Relaxed structures: amorphous Y0.7Mg0.3O1.35 on 4H-SiC

The learned potential PET-MAD made the insulator by melting and quenching. DFT then relaxed each cell, the stacks only partly.

A periodic stack with two interfaces, and hydrogen caps where the channel is cut (C120H24Mg12O66Si120Y28), relaxed in r2SCAN:
370
Lattice="9.2284 5.328 0 -9.2284 5.328 0 0 0 44.6547" pbc="T T T"
Si -4.631 2.695 0.041
Si 1.538 2.692 -0.002
Si -0.003 5.341 0.006
Si 6.158 5.296 0.031
Si -1.578 7.973 0.009
Si 1.523 8.007 0
Si -3.11 5.337 0.067
C -3.077 1.78 0.602
C -0.008 1.774 0.57
C 3.069 1.783 0.579
C -7.698 4.449 0.611
C -1.545 4.448 0.627
C 4.601 4.423 0.58
C -4.651 4.456 0.641
C 1.544 4.46 0.612
C -3.108 7.106 0.638
C -0.009 7.11 0.618
C 3.066 7.112 0.614
C -1.542 9.755 0.642
Si -3.073 1.777 2.508
Si -0.003 1.773 2.494
Si -7.69 4.443 2.505
Si -4.626 4.445 2.523
Si -1.537 4.44 2.516
Si 1.542 4.444 2.509
Si 4.609 4.43 2.492
Si -6.149 7.104 2.489
Si -3.086 7.107 2.514
Si -0.001 7.104 2.509
Si 3.073 7.103 2.512
Si -1.536 9.764 2.518
C -1.538 0.888 3.142
C 1.538 0.888 3.142
C -6.152 3.552 3.142
C -3.076 3.552 3.142
C 0 3.552 3.142
C 3.076 3.552 3.142
C 6.152 3.552 3.142
C -4.614 6.216 3.142
C -1.538 6.216 3.142
C 1.538 6.216 3.142
C 4.614 6.216 3.142
C 0 8.88 3.142
Si -1.538 0.888 5.036
Si 1.538 0.888 5.036
Si -6.152 3.552 5.036
Si -3.076 3.552 5.036
Si 0 3.552 5.036
Si 3.076 3.552 5.036
Si 6.152 3.552 5.036
Si -4.614 6.216 5.036
Si -1.538 6.216 5.036
Si 1.538 6.216 5.036
Si 4.614 6.216 5.036
Si 0 8.88 5.036
C -3.076 1.776 5.666
C 0 1.776 5.666
C 3.076 1.776 5.666
C -7.69 4.44 5.666
C -4.614 4.44 5.666
C -1.538 4.44 5.666
C 1.538 4.44 5.666
C 4.614 4.44 5.666
C 7.69 4.44 5.666
C -3.076 7.104 5.666
C 0 7.104 5.666
C 3.076 7.104 5.666
Si -3.076 1.776 7.554
Si 0 1.776 7.554
Si 3.076 1.776 7.554
Si -7.69 4.44 7.554
Si -4.614 4.44 7.554
Si -1.538 4.44 7.554
Si 1.538 4.44 7.554
Si 4.614 4.44 7.554
Si 7.69 4.44 7.554
Si -3.076 7.104 7.554
Si 0 7.104 7.554
Si 3.076 7.104 7.554
C 0 0 8.178
C -4.614 2.664 8.178
C -1.538 2.664 8.178
C 1.538 2.664 8.178
C 4.614 2.664 8.178
C -6.152 5.328 8.178
C -3.076 5.328 8.178
C 0 5.328 8.178
C 3.076 5.328 8.178
C 6.152 5.328 8.178
C -1.538 7.992 8.178
C 1.538 7.992 8.178
Si 0 0 10.071
Si -4.614 2.664 10.071
Si -1.538 2.664 10.071
Si 1.538 2.664 10.071
Si 4.614 2.664 10.071
Si -6.152 5.328 10.071
Si -3.076 5.328 10.071
Si 0 5.328 10.071
Si 3.076 5.328 10.071
Si 6.152 5.328 10.071
Si -1.538 7.992 10.071
Si 1.538 7.992 10.071
C -3.076 1.776 10.702
C 0 1.776 10.702
C 3.076 1.776 10.702
C -7.69 4.44 10.702
C -4.614 4.44 10.702
C -1.538 4.44 10.702
C 1.538 4.44 10.702
C 4.614 4.44 10.702
C 7.69 4.44 10.702
C -3.076 7.104 10.702
C 0 7.104 10.702
C 3.076 7.104 10.702
H -3.076 1.776 11.772
H 0 1.776 11.772
H 3.076 1.776 11.772
H -7.69 4.44 11.772
H -4.614 4.44 11.772
H -1.538 4.44 11.772
H 1.538 4.44 11.772
H 4.614 4.44 11.772
H 7.69 4.44 11.772
H -3.076 7.104 11.772
H 0 7.104 11.772
H 3.076 7.104 11.772
H -3.076 1.776 15.632
H 0 1.776 15.632
H 3.076 1.776 15.632
H -7.69 4.44 15.632
H -4.614 4.44 15.632
H -1.538 4.44 15.632
H 1.538 4.44 15.632
H 4.614 4.44 15.632
H 7.69 4.44 15.632
H -3.076 7.104 15.632
H 0 7.104 15.632
H 3.076 7.104 15.632
C -3.076 1.776 16.702
C 0 1.776 16.702
C 3.076 1.776 16.702
C -7.69 4.44 16.702
C -4.614 4.44 16.702
C -1.538 4.44 16.702
C 1.538 4.44 16.702
C 4.614 4.44 16.702
C 7.69 4.44 16.702
C -3.076 7.104 16.702
C 0 7.104 16.702
C 3.076 7.104 16.702
Si 0 0 17.333
Si -4.614 2.664 17.333
Si -1.538 2.664 17.333
Si 1.538 2.664 17.333
Si 4.614 2.664 17.333
Si -6.152 5.328 17.333
Si -3.076 5.328 17.333
Si 0 5.328 17.333
Si 3.076 5.328 17.333
Si 6.152 5.328 17.333
Si -1.538 7.992 17.333
Si 1.538 7.992 17.333
C 0 0 19.227
C -4.614 2.664 19.227
C -1.538 2.664 19.227
C 1.538 2.664 19.227
C 4.614 2.664 19.227
C -6.152 5.328 19.227
C -3.076 5.328 19.227
C 0 5.328 19.227
C 3.076 5.328 19.227
C 6.152 5.328 19.227
C -1.538 7.992 19.227
C 1.538 7.992 19.227
Si -3.076 1.776 19.85
Si 0 1.776 19.85
Si 3.076 1.776 19.85
Si -7.69 4.44 19.85
Si -4.614 4.44 19.85
Si -1.538 4.44 19.85
Si 1.538 4.44 19.85
Si 4.614 4.44 19.85
Si 7.69 4.44 19.85
Si -3.076 7.104 19.85
Si 0 7.104 19.85
Si 3.076 7.104 19.85
C -3.076 1.776 21.738
C 0 1.776 21.738
C 3.076 1.776 21.738
C -7.69 4.44 21.738
C -4.614 4.44 21.738
C -1.538 4.44 21.738
C 1.538 4.44 21.738
C 4.614 4.44 21.738
C 7.69 4.44 21.738
C -3.076 7.104 21.738
C 0 7.104 21.738
C 3.076 7.104 21.738
Si -1.538 0.888 22.369
Si 1.538 0.888 22.369
Si -6.152 3.552 22.369
Si -3.076 3.552 22.369
Si 0 3.552 22.369
Si 3.076 3.552 22.369
Si 6.152 3.552 22.369
Si -4.614 6.216 22.369
Si -1.538 6.216 22.369
Si 1.538 6.216 22.369
Si 4.614 6.216 22.369
Si 0 8.88 22.369
C -1.538 0.888 24.262
C 1.538 0.888 24.262
C -6.152 3.552 24.262
C -3.076 3.552 24.262
C 0 3.552 24.262
C 3.076 3.552 24.262
C 6.152 3.552 24.262
C -4.614 6.216 24.262
C -1.538 6.216 24.262
C 1.538 6.216 24.262
C 4.614 6.216 24.262
C 0 8.88 24.262
Si -3.075 1.777 24.907
Si 0.001 1.782 24.91
Si 3.082 1.782 24.895
Si -4.61 4.431 24.91
Si -1.541 4.435 24.927
Si 1.529 4.437 24.892
Si 4.617 4.431 24.882
Si -3.08 7.098 24.91
Si 0.002 7.1 24.891
Si 3.082 7.108 24.881
Si -1.528 9.764 24.882
Si 1.541 9.765 24.878
C -7.671 4.434 26.748
C 0.015 1.79 26.827
C 3.098 1.789 26.786
C -4.609 4.411 26.822
C -1.546 4.423 26.848
C 1.522 4.441 26.784
C 4.626 4.422 26.754
C -3.078 7.083 26.82
C 0.013 7.096 26.784
C 3.089 7.104 26.764
C 6.162 7.089 26.815
C -1.5 9.754 26.762
Si 3.084 5.322 27.318
Si 1.577 2.679 27.415
Si -9.187 5.331 27.389
Si -6.146 5.336 27.367
Si 6.177 5.288 27.355
Si -1.53 7.976 27.37
Si 1.56 7.991 27.371
Si -1.544 2.638 27.502
Si -3.093 5.303 27.489
Si -0.012 5.336 27.457
Si 4.618 7.949 27.455
Si -4.596 7.995 27.474
O 3.049 5.32 28.932
O 6.262 5.167 28.963
O -9.034 5.333 29.023
O -6.174 5.412 28.992
O -1.534 7.946 29.033
O 1.574 7.999 29.028
O 1.682 2.72 29.104
O 4.65 2.762 29.125
O -3.17 5.274 29.146
O -0.101 5.372 29.113
O 4.594 7.863 29.141
O -1.567 2.569 29.169
Mg 3.267 3.804 30.071
Mg -7.605 6.236 30.062
Mg 6.184 3.601 30.2
Mg -1.741 6.129 30.196
Y -0.026 8.919 30.282
Y -4.919 4.425 30.436
Y 0.014 3.54 30.456
Y 6.083 6.583 30.528
Y 2.565 6.683 30.492
O 4.673 4.865 31.175
O 7.743 4.789 31.346
O -2.208 7.56 31.521
O 0.714 1.843 31.639
O 1.899 4.817 31.576
O -6.879 5.079 31.559
O -1.121 4.851 31.789
O 3.873 7.833 31.845
O 0.883 7.656 31.981
O -3.957 5.079 32.298
O -2.204 1.966 32.391
Mg -0.683 0.786 32.502
Mg 2.057 1.364 32.985
Y -3.647 7.073 33.048
Mg -1.298 8.797 32.953
Y 0.4 5.734 33.098
Y 2.36 8.939 33.148
Y -2.52 3.809 33.242
Y 3.942 4.745 33.2
O 3.597 2.592 33.251
O 6.063 3.894 33.639
O 0.031 10.079 33.871
O 2.078 5.234 34.541
O -6.413 5.331 34.517
O -1.07 7.325 34.458
O -0.877 4.549 34.64
O 1.209 2.19 34.765
O 2.428 8.003 35.324
O -3.504 3.811 35.396
O -3.753 7.048 35.352
O 5.038 5.583 35.575
Y -5.883 7.226 35.584
Y 6.392 3.792 35.688
Y 0.61 0.393 35.812
Mg -5.467 4.081 35.922
Y -2.202 5.636 36.029
Y 0.704 3.908 36.081
Y 0.345 7.795 36.125
Y 3.08 6.054 36.419
Y -2.997 1.884 36.515
O 7.683 5.399 36.469
O 2.942 3.698 36.903
O -6.025 5.668 37.187
O 0.954 6.036 37.185
O -1.593 7.482 37.343
O 0.576 2.085 37.507
O 4.317 7.678 37.526
O 0.713 9.473 37.481
O -1.205 4.413 37.626
O -2.26 1.654 38.664
Y 8.138 4.92 38.722
Mg -0.744 2.875 38.788
Y 2.46 2.686 38.862
Y -6.775 4.525 38.884
Y -0.803 6.18 39.021
Mg 5.17 7.596 39.332
O -6.18 6.305 40.133
O 0.641 2.947 40.222
O -2.055 9.006 40.203
O 0.611 10.173 40.168
O -5.291 3.611 40.262
O 3.293 4.049 40.289
O -2.246 5.213 40.415
O 0.866 6.687 40.516
O 5.033 6.393 40.827
Y 5.244 4.164 41.424
Y -4.51 5.471 41.444
Y 1.522 4.502 41.594
Y 3.113 7.327 41.642
Y 1.333 1.049 41.693
Y -0.239 8.56 41.668
Mg -1.625 4.631 42.185
Mg 6.133 7.048 42.313
O -1.608 2.771 42.949
O -6.204 5.391 42.929
O 3.079 5.415 42.944
O -4.589 7.928 42.884
O -4.618 2.725 43.044
O 1.527 2.77 43.003
O -0.015 5.274 43.014
O 1.532 8.036 43.004
O 0.007 10.525 42.972
O -3.164 5.284 43.093
O 6.189 5.297 43.052
O -1.641 7.953 43.051
Si -4.617 7.969 44.535
Si -1.538 2.687 44.62
Si -6.177 5.34 44.604
Si 3.084 5.345 44.619
Si -0.022 10.626 44.629
